Relaxed structures from a DFT study of CH on Te's site in free-standing monolayer 2H-MoTe2

They can include metastable forms and reference structures, such as a clean host or a free molecule. Learned potentials proposed many of the starting structures, and made any amorphous part.

A slab (CHMo36Te71, net moment 1 μB), relaxed in r2SCAN+rVV10:
109
Lattice="21.2375 0 0 -10.6187 18.3922 0 0 0 20" pbc="T T F"
Te 0.004 2.046 7.943
Te 3.539 2.041 8.218
Te 17.708 2.046 8.23
Te -1.767 5.112 8.21
Te 1.768 5.11 8.216
Te -8.845 17.371 8.212
Te 8.856 17.377 8.229
Te 7.085 2.046 8.277
Te 10.623 2.048 8.301
Te 14.166 2.047 8.286
Te 5.313 5.111 8.269
Te 8.854 5.112 8.301
Te 12.395 5.111 8.305
Te 15.929 5.113 8.266
Te -3.535 8.174 8.29
Te 0.003 8.189 8.257
Te 3.544 8.178 8.278
Te 7.085 8.178 8.3
Te 10.623 8.177 8.308
Te 14.162 8.179 8.302
Te -5.307 11.241 8.303
Te -1.767 11.247 8.291
Te 1.776 11.245 8.293
Te 5.315 11.241 8.301
Te 8.854 11.244 8.305
Te 12.395 11.241 8.302
Te -7.078 14.31 8.29
Te -3.532 14.304 8.291
Te 0.003 14.307 8.296
Te 3.544 14.308 8.294
Te 7.087 14.311 8.287
Te 10.623 14.304 8.265
Te -5.295 17.365 8.256
Te -1.763 17.374 8.294
Te 1.774 17.373 8.295
Te 5.302 17.366 8.252
Mo 0.02 0.179 9.931
Mo -1.603 2.996 9.931
Mo 1.616 2.98 9.928
Mo 3.528 0.001 10.016
Mo 17.699 0 10.023
Mo 5.285 3.059 10.047
Mo -0.004 6.116 10.015
Mo 3.52 6.112 10.046
Mo 7.068 0.005 10.073
Mo 10.625 0.003 10.091
Mo 14.181 0 10.076
Mo 8.841 3.066 10.091
Mo 12.401 3.063 10.093
Mo 15.964 3.076 10.052
Mo -3.52 6.094 10.051
Mo 7.072 6.128 10.086
Mo 10.623 6.131 10.101
Mo 14.178 6.131 10.089
Mo -5.301 9.191 10.093
Mo -1.756 9.196 10.075
Mo 1.769 9.186 10.073
Mo 5.307 9.188 10.091
Mo 8.852 9.2 10.101
Mo 12.393 9.198 10.102
Mo -7.078 12.271 10.093
Mo -3.535 12.264 10.092
Mo 0.004 12.26 10.089
Mo 3.545 12.266 10.091
Mo 7.083 12.273 10.093
Mo 10.628 12.278 10.089
Mo -5.302 15.34 10.075
Mo -1.768 15.33 10.089
Mo 1.773 15.329 10.09
Mo 5.32 15.346 10.076
Mo 8.879 15.352 10.052
Mo 12.365 15.361 10.051
C 0 2.042 10.963
Te 3.404 2.053 11.784
Te 17.841 2.057 11.786
Te -1.707 4.991 11.799
Te 1.711 4.987 11.787
Te -8.92 17.483 11.799
Te 8.931 17.486 11.787
Te 7.039 2.047 11.867
Te 10.621 2.047 11.885
Te 14.209 2.048 11.865
Te 5.274 5.089 11.854
Te 8.84 5.107 11.887
Te 12.407 5.106 11.887
Te 15.966 5.092 11.867
Te -3.513 8.135 11.861
Te 0.004 8.127 11.85
Te 3.523 8.138 11.867
Te 7.073 8.168 11.888
Te 10.622 8.176 11.896
Te 14.172 8.171 11.891
Te -5.305 11.242 11.886
Te -1.764 11.23 11.882
Te 1.774 11.226 11.877
Te 5.313 11.24 11.885
Te 8.856 11.256 11.887
Te 12.392 11.254 11.891
Te -7.1 14.348 11.861
Te -3.545 14.315 11.882
Te 0.003 14.306 11.883
Te 3.556 14.317 11.879
Te 7.109 14.347 11.864
Te 10.623 14.346 11.869
Te -5.347 17.397 11.852
Te -1.78 17.381 11.877
Te 1.789 17.379 11.878
Te 5.351 17.394 11.864
H 0 2.043 12.057

A slab (CHMo36Te71, charge +1), relaxed in HSE06:
109
Lattice="21.0747 0 0 -10.5374 18.2512 0 0 0 20" pbc="T T F"
Te 0.012 2.035 8.053
Te 3.511 2.029 8.349
Te 14.042 2.028 8.341
Te 17.548 2.021 8.278
Te -1.756 5.092 8.304
Te 1.757 5.068 8.35
Te 5.265 5.068 8.344
Te 15.804 5.077 8.331
Te -0.003 8.134 8.331
Te 7.021 14.188 8.341
Te 10.542 14.19 8.331
Te -8.762 17.226 8.304
Te -5.251 17.224 8.331
Te 5.246 17.224 8.31
Te 8.768 17.228 8.278
Te 7.03 2.025 8.359
Te 10.536 2.031 8.356
Te 8.779 5.072 8.365
Te 12.291 5.073 8.357
Te -3.517 8.121 8.353
Te 3.512 8.117 8.358
Te 7.026 8.108 8.365
Te 10.538 8.112 8.361
Te 14.048 8.114 8.36
Te 8.783 11.15 8.357
Te -5.273 11.151 8.361
Te -1.761 11.157 8.359
Te 1.755 11.155 8.361
Te 5.271 11.151 8.356
Te 12.294 11.151 8.36
Te -7.019 14.187 8.352
Te -3.512 14.189 8.359
Te -0.004 14.193 8.355
Te 3.506 14.189 8.35
Te -1.756 17.235 8.36
Te 1.747 17.235 8.35
Mo -0.017 0.12 10.01
Mo -1.661 2.968 10.01
Mo 10.537 0.005 10.144
Mo 1.616 2.961 10.096
Mo 5.266 3.048 10.14
Mo 8.78 3.042 10.148
Mo 12.299 3.043 10.14
Mo 15.83 3.041 10.103
Mo -3.501 6.066 10.115
Mo -0.011 6.096 10.107
Mo 3.517 6.078 10.14
Mo 14.058 6.079 10.139
Mo -1.752 9.121 10.139
Mo 1.747 9.116 10.142
Mo 5.268 9.125 10.149
Mo 15.806 9.122 10.149
Mo -3.519 12.164 10.15
Mo -0.004 12.168 10.147
Mo 3.517 12.165 10.144
Mo 7.029 12.171 10.14
Mo 10.537 12.177 10.14
Mo 14.046 12.17 10.149
Mo -8.791 15.228 10.116
Mo -5.271 15.216 10.139
Mo -1.757 15.206 10.147
Mo 1.754 15.208 10.141
Mo 5.27 15.218 10.123
Mo 8.792 15.23 10.103
Mo -7.02 18.236 10.107
Mo -3.525 18.247 10.142
Mo 3.521 18.248 10.123
Mo 7.021 18.249 10.072
Mo 7.009 6.074 10.151
Mo 10.537 6.086 10.15
Mo 8.783 9.125 10.15
Mo 12.292 9.124 10.151
C -0.098 1.972 10.81
H 0.667 2.414 11.618
Te 17.644 2.018 11.847
Te 8.813 17.313 11.847
Te 3.475 2.008 11.866
Te 7.023 2.022 11.931
Te 10.546 2.03 11.934
Te 14.081 2.027 11.907
Te -1.723 4.981 11.86
Te 1.721 5.048 11.865
Te 5.257 5.063 11.947
Te 8.779 5.069 11.937
Te 12.303 5.067 11.932
Te 15.826 5.051 11.913
Te -3.504 8.086 11.921
Te -0.008 8.1 11.93
Te 3.506 8.114 11.931
Te 7.024 8.11 11.936
Te 10.538 8.112 11.942
Te 14.053 8.104 11.935
Te -1.759 11.148 11.933
Te -5.274 11.151 11.939
Te 1.756 11.151 11.93
Te 5.275 11.16 11.934
Te 8.783 11.163 11.932
Te 12.288 11.16 11.935
Te -7.043 14.216 11.922
Te -3.519 14.196 11.933
Te 0.001 14.196 11.935
Te 3.522 14.203 11.923
Te 7.04 14.223 11.908
Te 10.531 14.222 11.913
Te -5.283 17.235 11.93
Te -1.759 17.238 11.93
Te 1.767 17.241 11.923
Te 5.291 17.25 11.902
Te -8.841 17.31 11.86

A slab (CHMo36Te71, charge +1), relaxed in HSE06:
109
Lattice="21.0747 0 0 -10.5374 18.2512 0 0 0 20" pbc="T T F"
Te 0 1.998 8.031
Te 3.512 2.035 8.303
Te 17.562 2.035 8.304
Te -1.798 5.107 8.272
Te 1.799 5.108 8.271
Te 0 8.118 8.338
Te -8.758 17.207 8.295
Te -5.255 17.231 8.346
Te 5.255 17.231 8.347
Te 8.758 17.207 8.296
Te 7.025 2.031 8.374
Te 10.538 2.033 8.391
Te 14.05 2.031 8.375
Te 5.283 5.075 8.357
Te 8.787 5.071 8.386
Te 12.289 5.07 8.386
Te 15.792 5.075 8.358
Te -3.523 8.13 8.361
Te 3.523 8.13 8.361
Te 7.031 8.113 8.386
Te 10.538 8.11 8.394
Te 14.044 8.113 8.387
Te 8.782 11.149 8.385
Te 12.293 11.148 8.385
Te -5.273 11.152 8.383
Te -1.757 11.154 8.378
Te 1.757 11.154 8.378
Te 5.273 11.153 8.384
Te -7.017 14.181 8.365
Te -3.509 14.191 8.379
Te 0 14.195 8.381
Te 3.51 14.191 8.38
Te 7.017 14.181 8.365
Te 10.537 14.184 8.355
Te -1.752 17.238 8.379
Te 1.753 17.238 8.38
Mo 0.001 0.087 10.01
Mo -1.623 2.986 10.013
Mo 1.623 2.987 10.012
H 0.001 4.107 9.961
Mo 3.493 0.012 10.098
Mo 17.581 0.013 10.1
Mo 5.223 3.039 10.131
Mo 15.852 3.04 10.132
Mo -3.506 6.08 10.126
Mo 0.001 6.053 10.089
Mo 3.507 6.08 10.125
Mo -8.784 15.225 10.127
Mo 8.784 15.225 10.128
Mo 7.012 0.001 10.155
Mo 10.537 0.002 10.172
Mo 14.063 0.001 10.157
Mo 8.769 3.046 10.173
Mo 12.306 3.046 10.174
Mo 7.022 6.079 10.168
Mo 10.537 6.081 10.181
Mo 14.053 6.079 10.169
Mo -5.266 9.121 10.17
Mo -1.751 9.104 10.151
Mo 1.751 9.104 10.151
Mo 5.266 9.121 10.17
Mo 8.781 9.126 10.179
Mo 12.294 9.126 10.179
Mo -7.029 12.171 10.17
Mo -3.515 12.162 10.169
Mo 0 12.163 10.167
Mo 3.515 12.162 10.169
Mo 7.029 12.171 10.17
Mo 10.537 12.175 10.166
Mo -5.277 15.216 10.153
Mo -1.757 15.21 10.168
Mo 1.758 15.21 10.169
Mo 5.278 15.217 10.154
C 0 1.957 10.697
Te 3.379 2.032 11.872
Te 6.979 2.031 11.938
Te 14.095 2.031 11.939
Te 17.695 2.032 11.874
Te -1.737 4.997 11.886
Te 1.738 4.997 11.886
Te 5.243 5.056 11.932
Te 15.832 5.057 11.933
Te -3.5 8.089 11.942
Te 0 8.057 11.923
Te 3.5 8.089 11.941
Te -1.754 11.135 11.947
Te 1.754 11.135 11.947
Te -7.041 14.22 11.94
Te -3.523 14.201 11.949
Te 3.523 14.2 11.949
Te 7.042 14.22 11.941
Te 10.538 14.226 11.932
Te -8.832 17.313 11.866
Te -5.306 17.258 11.925
Te 5.306 17.258 11.926
Te 8.833 17.313 11.867
Te 10.537 2.031 11.958
Te 8.773 5.067 11.966
Te 12.302 5.067 11.967
Te 7.019 8.106 11.962
Te 10.537 8.112 11.969
Te 14.055 8.106 11.962
Te -5.271 11.153 11.959
Te 5.271 11.153 11.959
Te 8.784 11.162 11.962
Te 12.291 11.163 11.962
Te 0 14.194 11.956
Te -1.769 17.243 11.952
Te 1.768 17.243 11.953

A slab (CHMo36Te71, net moment 1 μB), relaxed in HSE06:
109
Lattice="21.0747 0 0 -10.5374 18.2512 0 0 0 20" pbc="T T F"
Te -0.009 2.023 7.955
Te 3.509 2.03 8.216
Te 17.557 2.026 8.178
Te -1.752 5.06 8.238
Te 1.756 5.066 8.215
Te 5.276 5.074 8.25
Te 0.001 8.126 8.243
Te -8.788 17.246 8.238
Te -5.255 17.23 8.243
Te 8.777 17.234 8.178
Te 7.019 2.03 8.284
Te 10.538 2.032 8.292
Te 14.05 2.036 8.273
Te 8.782 5.071 8.293
Te 12.289 5.073 8.288
Te 15.801 5.072 8.258
Te -3.512 8.111 8.273
Te 3.512 8.105 8.284
Te 7.026 8.112 8.293
Te 10.539 8.112 8.297
Te 14.051 8.112 8.298
Te 8.782 11.148 8.288
Te -5.27 11.153 8.291
Te -1.756 11.154 8.29
Te 1.759 11.156 8.284
Te 5.273 11.152 8.292
Te 12.294 11.155 8.298
Te -7.025 14.196 8.273
Te -3.512 14.195 8.29
Te 0.003 14.197 8.287
Te 3.512 14.192 8.279
Te 7.032 14.192 8.273
Te 10.537 14.19 8.258
Te -1.753 17.238 8.284
Te 1.753 17.238 8.279
Te 5.267 17.237 8.262
Mo -0.06 0.166 9.919
Mo -1.642 2.907 9.919
Mo 1.595 2.95 9.928
Mo 3.526 0.014 10.009
Mo 17.618 0.032 9.992
Mo 15.859 3.033 10.03
Mo 5.229 3.063 10.036
Mo 3.51 6.038 10.036
Mo 0.02 6.088 10.009
Mo 17.563 6.063 10.037
Mo 12.276 15.22 10.037
Mo 8.801 15.259 10.03
Mo 10.54 0.001 10.073
Mo 14.055 0.008 10.054
Mo 8.776 3.042 10.075
Mo 12.305 3.049 10.073
Mo 7.011 6.076 10.071
Mo 10.538 6.085 10.084
Mo 14.055 6.069 10.071
Mo -5.257 9.121 10.077
Mo -1.747 9.105 10.06
Mo 1.741 9.117 10.059
Mo 5.266 9.121 10.075
Mo 8.783 9.126 10.084
Mo 12.293 9.125 10.085
Mo -7.023 12.179 10.077
Mo -3.516 12.165 10.076
Mo 0.005 12.169 10.073
Mo 3.515 12.169 10.073
Mo 7.037 12.173 10.073
Mo 10.527 12.18 10.071
Mo -5.282 15.228 10.06
Mo -1.753 15.213 10.073
Mo 1.764 15.214 10.071
Mo 5.278 15.21 10.054
Mo -3.528 18.243 10.06
C 0.008 2.033 10.955
Te -1.697 4.945 11.749
Te -8.86 17.351 11.749
Te 3.387 2.042 11.777
Te 6.978 2.032 11.834
Te 14.096 2.035 11.837
Te 17.69 2.034 11.795
Te 1.706 4.954 11.777
Te 15.837 5.047 11.838
Te -3.492 8.074 11.847
Te 0.002 8.072 11.842
Te 3.493 8.069 11.834
Te -7.048 14.232 11.847
Te 7.054 14.232 11.836
Te 10.533 14.234 11.838
Te -5.302 17.259 11.842
Te 5.322 17.268 11.805
Te 8.85 17.344 11.795
Te 10.54 2.03 11.859
Te 5.241 5.054 11.851
Te 8.77 5.066 11.863
Te 12.302 5.067 11.868
Te 7.016 8.104 11.863
Te 10.538 8.112 11.874
Te 14.061 8.102 11.861
Te -1.753 11.138 11.851
Te 1.758 11.142 11.855
Te -5.269 11.153 11.865
Te 5.272 11.155 11.859
Te 8.783 11.162 11.868
Te 12.291 11.168 11.861
Te -3.524 14.206 11.851
Te 0.005 14.198 11.859
Te 3.527 14.205 11.855
Te -1.766 17.245 11.855
Te 1.772 17.245 11.855
H -0.007 2.024 12.045

A slab (CHMo36Te71, charge -1), relaxed in r2SCAN+rVV10:
109
Lattice="21.2375 0 0 -10.6187 18.3922 0 0 0 20" pbc="T T F"
Te -0.002 2.045 7.946
Te 3.538 2.042 8.226
Te 17.699 2.042 8.232
Te -1.768 5.108 8.232
Te 1.766 5.11 8.226
Te -8.847 17.373 8.223
Te 8.847 17.374 8.227
Te 7.078 2.044 8.297
Te 10.62 2.045 8.314
Te 14.161 2.044 8.302
Te 5.311 5.111 8.274
Te 8.85 5.109 8.32
Te 12.389 5.109 8.323
Te 15.926 5.109 8.28
Te -3.539 8.17 8.303
Te -0.001 8.188 8.263
Te 3.537 8.172 8.299
Te 7.079 8.175 8.319
Te 10.62 8.174 8.324
Te 14.159 8.174 8.323
Te -5.309 11.238 8.314
Te -1.771 11.242 8.309
Te 1.77 11.243 8.307
Te 5.31 11.24 8.311
Te 8.849 11.24 8.318
Te 12.39 11.239 8.319
Te -7.079 14.306 8.297
Te -3.535 14.301 8.307
Te 0 14.304 8.307
Te 3.537 14.303 8.307
Te 7.08 14.308 8.297
Te 10.619 14.304 8.274
Te -5.294 17.363 8.258
Te -1.765 17.369 8.306
Te 1.767 17.37 8.308
Te 5.296 17.364 8.262
Mo 0.002 0.176 9.932
Mo -1.617 2.976 9.937
Mo 1.617 2.979 9.932
Mo 3.539 -0.001 10.02
Mo 17.698 0 10.025
Mo 0.001 6.129 10.025
Mo 10.619 0.002 10.104
Mo 5.277 3.073 10.057
Mo 8.842 3.06 10.105
Mo 12.395 3.059 10.108
Mo 15.961 3.071 10.063
Mo 3.527 6.096 10.058
Mo 7.063 6.122 10.1
Mo 10.618 6.132 10.118
Mo 14.175 6.122 10.106
Mo 17.709 6.097 10.064
Mo -5.301 9.193 10.108
Mo -1.757 9.185 10.087
Mo 1.756 9.186 10.085
Mo 5.301 9.194 10.103
Mo 8.85 9.197 10.115
Mo 12.388 9.196 10.118
Mo -7.077 12.27 10.104
Mo -3.541 12.26 10.104
Mo 0 12.263 10.102
Mo 3.541 12.26 10.102
Mo 7.077 12.271 10.102
Mo 10.619 12.281 10.099
Mo -5.31 15.344 10.082
Mo -1.767 15.326 10.101
Mo 1.768 15.325 10.101
Mo 5.312 15.343 10.084
Mo 8.872 15.354 10.057
Mo 12.367 15.355 10.056
Mo -3.554 18.386 10.082
Mo 3.555 18.386 10.086
C 0.002 2.043 10.96
Te 17.836 2.05 11.795
Te 3.403 2.051 11.788
Te -1.706 4.984 11.795
Te 1.708 4.984 11.792
Te -8.924 17.487 11.79
Te 8.927 17.486 11.791
Te 7.029 2.043 11.869
Te 10.617 2.042 11.9
Te 14.206 2.042 11.874
Te 5.27 5.087 11.874
Te 8.833 5.102 11.899
Te 12.401 5.102 11.901
Te 15.967 5.086 11.88
Te -3.515 8.132 11.874
Te 0.001 8.126 11.867
Te 3.516 8.131 11.869
Te 7.065 8.166 11.897
Te 10.618 8.176 11.912
Te 14.171 8.167 11.901
Te -5.308 11.242 11.9
Te -1.768 11.225 11.889
Te 1.769 11.224 11.888
Te 5.309 11.241 11.897
Te 8.85 11.257 11.897
Te 12.387 11.258 11.898
Te -7.103 14.349 11.868
Te -3.552 14.315 11.887
Te 0 14.305 11.898
Te 3.552 14.314 11.887
Te 7.105 14.348 11.869
Te 10.62 14.352 11.872
Te -5.35 17.395 11.863
Te -1.785 17.376 11.887
Te 1.783 17.376 11.889
Te 5.35 17.393 11.867
H 0.004 2.043 12.054

A slab (CHMo36Te71, charge -1), relaxed in HSE06:
109
Lattice="21.0747 0 0 -10.5374 18.2512 0 0 0 20" pbc="T T F"
Te 0 2.029 7.956
Te 3.509 2.024 8.227
Te 17.565 2.024 8.227
Te -1.751 5.069 8.228
Te 1.751 5.069 8.227
Te -8.78 17.242 8.226
Te 8.78 17.242 8.226
Te 7.021 2.028 8.292
Te 10.537 2.029 8.303
Te 14.054 2.028 8.292
Te 5.27 5.071 8.268
Te 8.781 5.069 8.309
Te 12.294 5.069 8.309
Te 15.805 5.071 8.268
Te -3.511 8.108 8.292
Te 0 8.128 8.256
Te 3.51 8.109 8.292
Te 7.024 8.112 8.309
Te 10.537 8.112 8.311
Te 14.051 8.112 8.309
Te -5.27 11.153 8.303
Te -1.757 11.157 8.299
Te 1.757 11.157 8.299
Te 5.27 11.153 8.303
Te 8.78 11.154 8.308
Te 12.295 11.154 8.308
Te -7.027 14.199 8.292
Te -3.51 14.193 8.299
Te 0 14.196 8.298
Te 3.51 14.193 8.299
Te 7.027 14.199 8.292
Te 10.537 14.194 8.267
Te -5.255 17.229 8.256
Te -1.753 17.236 8.299
Te 1.753 17.237 8.299
Te 5.255 17.229 8.256
Mo 0.001 0.174 9.928
Mo -1.606 2.955 9.929
Mo 1.606 2.956 9.929
Mo 3.515 -0.002 10.014
Mo 17.56 -0.001 10.014
Mo 5.236 3.051 10.046
Mo 15.839 3.052 10.046
Mo 0 6.087 10.015
Mo 3.504 6.051 10.046
Mo 17.57 6.051 10.046
Mo 8.806 15.233 10.046
Mo 12.269 15.233 10.046
Mo 10.537 0.003 10.087
Mo 8.775 3.037 10.088
Mo 12.299 3.037 10.088
Mo 7.01 6.075 10.083
Mo 10.537 6.085 10.096
Mo 14.065 6.075 10.084
Mo -5.262 9.123 10.088
Mo -1.744 9.116 10.071
Mo 1.743 9.116 10.071
Mo 5.262 9.123 10.088
Mo 8.782 9.125 10.096
Mo 12.293 9.125 10.096
Mo -7.024 12.175 10.087
Mo -3.515 12.166 10.087
Mo 0 12.171 10.086
Mo 3.515 12.166 10.088
Mo 7.024 12.175 10.087
Mo 10.537 12.185 10.083
Mo -5.271 15.225 10.07
Mo -1.754 15.208 10.086
Mo 1.754 15.208 10.086
Mo 5.271 15.225 10.07
Mo -3.527 18.245 10.07
Mo 3.527 18.245 10.07
C 0 2.028 10.954
Te 3.38 2.035 11.775
Te 6.977 2.029 11.848
Te 14.097 2.03 11.848
Te 17.694 2.035 11.775
Te -1.697 4.952 11.775
Te 1.696 4.952 11.775
Te -3.49 8.07 11.848
Te 0 8.07 11.847
Te 3.49 8.07 11.848
Te -7.05 14.236 11.848
Te 7.05 14.236 11.848
Te -8.853 17.348 11.775
Te -5.306 17.259 11.846
Te 5.306 17.259 11.847
Te 8.854 17.349 11.774
Te 10.537 2.028 11.875
Te 5.234 5.05 11.855
Te 15.841 5.05 11.855
Te 8.768 5.064 11.873
Te 12.306 5.064 11.873
Te 7.013 8.104 11.873
Te 10.537 8.112 11.885
Te 14.061 8.104 11.873
Te -1.755 11.14 11.865
Te 1.755 11.14 11.865
Te -5.269 11.154 11.875
Te 5.269 11.154 11.875
Te 8.782 11.167 11.873
Te 12.292 11.168 11.873
Te -3.524 14.204 11.865
Te 0 14.196 11.875
Te 3.524 14.204 11.865
Te 10.537 14.236 11.854
Te -1.769 17.243 11.865
Te 1.769 17.243 11.865
H 0 2.027 12.044

A slab (CHMo36Te71, charge -2, net moment 1 μB), relaxed in r2SCAN+rVV10:
109
Lattice="21.2375 0 0 -10.6187 18.3922 0 0 0 20" pbc="T T F"
Te 0.011 1.899 7.938
Te 3.532 2.05 8.344
Te 0.003 8.278 8.3
Te -8.805 17.3 8.293
Te 8.82 17.306 8.294
Te 7.077 2.046 8.403
Te 10.623 2.048 8.418
Te 14.169 2.047 8.401
Te 17.723 2.06 8.358
Te -1.737 5.084 8.41
Te 1.741 5.089 8.4
Te 5.304 5.109 8.378
Te 8.849 5.101 8.423
Te 12.397 5.101 8.426
Te 15.94 5.112 8.38
Te -3.513 8.184 8.402
Te 3.52 8.183 8.402
Te 7.067 8.166 8.428
Te 10.624 8.161 8.423
Te 14.18 8.168 8.43
Te -5.295 11.237 8.409
Te 5.305 11.236 8.408
Te 8.847 11.221 8.414
Te 12.401 11.221 8.414
Te -1.768 11.271 8.42
Te 1.778 11.271 8.418
Te -7.054 14.28 8.39
Te -3.526 14.316 8.405
Te 0.006 14.327 8.406
Te 3.538 14.317 8.405
Te 7.066 14.283 8.391
Te 10.624 14.271 8.369
Te -5.292 17.367 8.364
Te -1.763 17.381 8.414
Te 1.775 17.383 8.416
Te 5.307 17.371 8.367
Mo 0.011 0.039 9.99
H 0.017 3.831 9.982
Mo -1.477 2.796 10.081
Mo 1.516 2.807 10.069
Mo 8.861 15.308 10.148
Mo 12.391 15.305 10.148
Mo -7.089 18.372 10.121
Mo 7.104 18.372 10.125
Mo 7.064 -0.001 10.191
Mo 10.623 0.01 10.21
Mo 14.187 0.003 10.192
Mo 5.302 3.084 10.172
Mo 8.845 3.054 10.21
Mo 12.4 3.051 10.211
Mo 15.932 3.091 10.175
Mo 3.569 6.132 10.17
Mo 7.064 6.109 10.204
Mo 10.622 6.121 10.217
Mo 14.182 6.112 10.207
Mo 17.669 6.14 10.174
Mo 0.006 6.372 10.156
Mo -5.275 9.207 10.208
Mo -1.73 9.213 10.195
Mo 1.738 9.214 10.194
Mo 5.285 9.204 10.206
Mo 8.851 9.185 10.212
Mo 12.395 9.186 10.213
Mo -7.065 12.254 10.201
Mo -3.547 12.283 10.206
Mo 0.006 12.298 10.206
Mo 3.557 12.283 10.205
Mo 7.076 12.254 10.2
Mo 10.624 12.253 10.192
Mo -5.303 15.34 10.183
Mo -1.762 15.338 10.205
Mo 1.773 15.337 10.205
Mo 5.314 15.342 10.183
C 0.015 1.832 10.941
Te 3.408 2.038 11.908
Te 17.839 2.047 11.904
Te -1.695 4.987 11.858
Te 1.702 4.987 11.861
Te -8.91 17.422 11.887
Te 8.927 17.425 11.888
Te 7.035 2.043 11.984
Te 10.622 2.046 12.007
Te 14.208 2.044 11.989
Te 5.272 5.091 11.99
Te 8.837 5.099 12.002
Te 12.407 5.099 12.001
Te 15.971 5.095 11.995
Te 3.505 8.149 11.981
Te -3.497 8.153 11.987
Te 7.06 8.162 11.99
Te 10.623 8.166 12.007
Te 14.186 8.165 11.992
Te -5.299 11.243 12.004
Te 5.309 11.242 12.002
Te 8.852 11.24 11.992
Te 12.395 11.241 11.993
Te -1.768 11.259 11.987
Te 1.778 11.259 11.987
Te -7.087 14.325 11.97
Te -3.547 14.329 11.993
Te 0.006 14.328 12.006
Te 3.558 14.329 11.992
Te 7.1 14.327 11.968
Te 10.625 14.318 11.961
Te -5.356 17.392 11.965
Te -1.782 17.385 11.992
Te 1.793 17.386 11.991
Te 5.369 17.394 11.966
Te 0.005 8.235 12.062

A slab (CHMo36Te71, charge -2, net moment 1 μB), relaxed in r2SCAN+rVV10:
109
Lattice="21.2375 0 0 -10.6187 18.3922 0 0 0 20" pbc="T T F"
Te -0.003 2.042 7.948
Te 3.533 2.039 8.23
Te 17.699 2.04 8.231
Te -1.77 5.107 8.228
Te 1.762 5.106 8.231
Te -8.852 17.373 8.229
Te 8.846 17.373 8.23
Te 7.072 2.042 8.302
Te 10.617 2.044 8.316
Te 14.159 2.043 8.299
Te 5.304 5.107 8.281
Te 8.844 5.106 8.322
Te 12.386 5.107 8.322
Te 15.926 5.107 8.281
Te -3.54 8.17 8.3
Te -0.003 8.188 8.266
Te 3.534 8.17 8.301
Te 7.073 8.173 8.323
Te 10.615 8.173 8.326
Te 14.157 8.174 8.32
Te -5.314 11.238 8.319
Te -1.773 11.242 8.309
Te 1.768 11.242 8.311
Te 5.308 11.24 8.317
Te 8.845 11.24 8.322
Te 12.386 11.24 8.321
Te -7.084 14.308 8.3
Te -3.54 14.302 8.31
Te -0.002 14.305 8.311
Te 3.536 14.302 8.31
Te 7.078 14.307 8.3
Te 10.615 14.305 8.282
Te -5.3 17.362 8.266
Te -1.77 17.369 8.31
Te 1.765 17.37 8.311
Te 5.295 17.363 8.268
Mo -0.003 0.177 9.935
Mo -1.618 2.977 9.935
Mo 1.613 2.975 9.934
Mo 3.531 0 10.024
Mo 17.701 0.002 10.025
Mo -0.006 6.125 10.024
Mo 10.616 0.001 10.103
Mo 14.172 -0.002 10.085
Mo 5.268 3.066 10.06
Mo 8.838 3.057 10.104
Mo 12.396 3.057 10.104
Mo 15.96 3.065 10.06
Mo 3.519 6.097 10.06
Mo 7.057 6.119 10.1
Mo 10.614 6.129 10.114
Mo 14.173 6.122 10.1
Mo 17.713 6.096 10.059
Mo -5.302 9.186 10.104
Mo -1.761 9.185 10.085
Mo 1.755 9.183 10.085
Mo 5.295 9.193 10.105
Mo 8.844 9.195 10.114
Mo 12.387 9.195 10.114
Mo -7.084 12.274 10.104
Mo -3.542 12.26 10.103
Mo -0.004 12.262 10.102
Mo 3.539 12.261 10.104
Mo 7.076 12.273 10.105
Mo 10.617 12.28 10.101
Mo -5.317 15.341 10.085
Mo -1.772 15.325 10.101
Mo 1.768 15.326 10.102
Mo 5.313 15.341 10.086
Mo 8.864 15.357 10.061
Mo 12.366 15.357 10.06
Mo -3.559 18.387 10.085
C -0.003 2.043 10.958
Te 3.395 2.049 11.792
Te 17.836 2.051 11.791
Te -1.71 4.983 11.793
Te 1.702 4.982 11.791
Te -8.929 17.487 11.792
Te 8.923 17.487 11.793
Te 7.026 2.043 11.869
Te 10.617 2.042 11.895
Te 14.205 2.044 11.872
Te 5.265 5.084 11.871
Te 8.83 5.1 11.894
Te 12.4 5.101 11.893
Te 15.966 5.085 11.87
Te -3.517 8.129 11.869
Te -0.003 8.125 11.863
Te 3.512 8.13 11.87
Te 7.062 8.164 11.894
Te 10.616 8.173 11.905
Te 14.168 8.164 11.896
Te -5.313 11.239 11.892
Te -1.771 11.223 11.886
Te 1.765 11.223 11.885
Te 5.307 11.24 11.895
Te 8.848 11.254 11.895
Te 12.384 11.254 11.895
Te -7.108 14.348 11.87
Te -3.555 14.313 11.885
Te -0.002 14.305 11.893
Te 3.55 14.314 11.886
Te 7.102 14.347 11.872
Te 10.616 14.351 11.871
Te -5.355 17.393 11.862
Te -1.788 17.376 11.885
Te 1.782 17.377 11.885
Te 5.349 17.395 11.862
H -0.003 2.043 12.052
